Relaxed surfaces of W3V2O14 (R-3m)

Miller indices refer to the conventional cell with roughly a = 5.5 Å, c = 30.6 Å. A slab's termination, or an adsorbate's site, needn't be the most stable one. Unless it was free, the lattice is the bulk crystal's, which may come from another functional.

A (0001) slab (14 O, 2 V and 3 W atoms), relaxed in r2SCAN+rVV10:
19
Lattice="5.4486 0 0 -2.7243 4.7187 0 0 0 25.7339" pbc="T T F"
O 0 0 7.386
V 0 0 8.957
O 1.415 0.817 9.593
O 4.034 0.817 9.593
O 2.724 3.085 9.593
W 2.724 1.573 10.717
O -1.358 2.362 11.789
O 1.358 2.362 11.789
O 0 4.714 11.789
W 0 3.146 12.867
O 0 1.578 13.945
O -1.358 3.93 13.945
O 1.358 3.93 13.945
W 0 0 15.017
O 1.309 0.756 16.141
O 4.139 0.756 16.141
O 2.724 3.207 16.141
V 2.724 1.573 16.777
O 2.724 1.573 18.347

A (0001) slab (28 O, 4 V and 6 W atoms), relaxed in r2SCAN+rVV10 with the first 20 atoms held:
38
Lattice="5.4486 0 0 -2.7243 4.7187 0 0 0 35.9898" pbc="T T F"
W 0 3.146 12.867
O 0 1.575 13.943
O -1.36 3.931 13.943
O 1.36 3.931 13.943
W 0 0 15.017
O 1.316 0.76 16.136
O 4.133 0.76 16.136
O 2.724 3.199 16.136
V 2.724 1.573 16.773
O 0 3.146 17.626
O 2.724 1.573 18.364
V 0 3.146 19.217
O 0 1.519 19.854
O -1.408 3.959 19.854
O 1.408 3.959 19.854
W 0 0 20.973
O 1.364 0.788 22.047
O 4.084 0.788 22.047
O 2.724 3.143 22.047
W 2.724 1.573 23.123
O 0 0 7.386
V 0 0 8.957
O 1.415 0.817 9.593
O 4.034 0.817 9.593
O 2.724 3.085 9.593
W 2.724 1.573 10.717
O -1.358 2.362 11.789
O 1.358 2.362 11.789
O 0 4.714 11.789
O 2.724 0.005 24.201
O 1.366 2.357 24.201
O 4.082 2.357 24.201
W 0 3.146 25.273
O 0 1.634 26.397
O -1.309 3.902 26.397
O 1.309 3.902 26.397
V 0 0 27.033
O 0 0 28.603
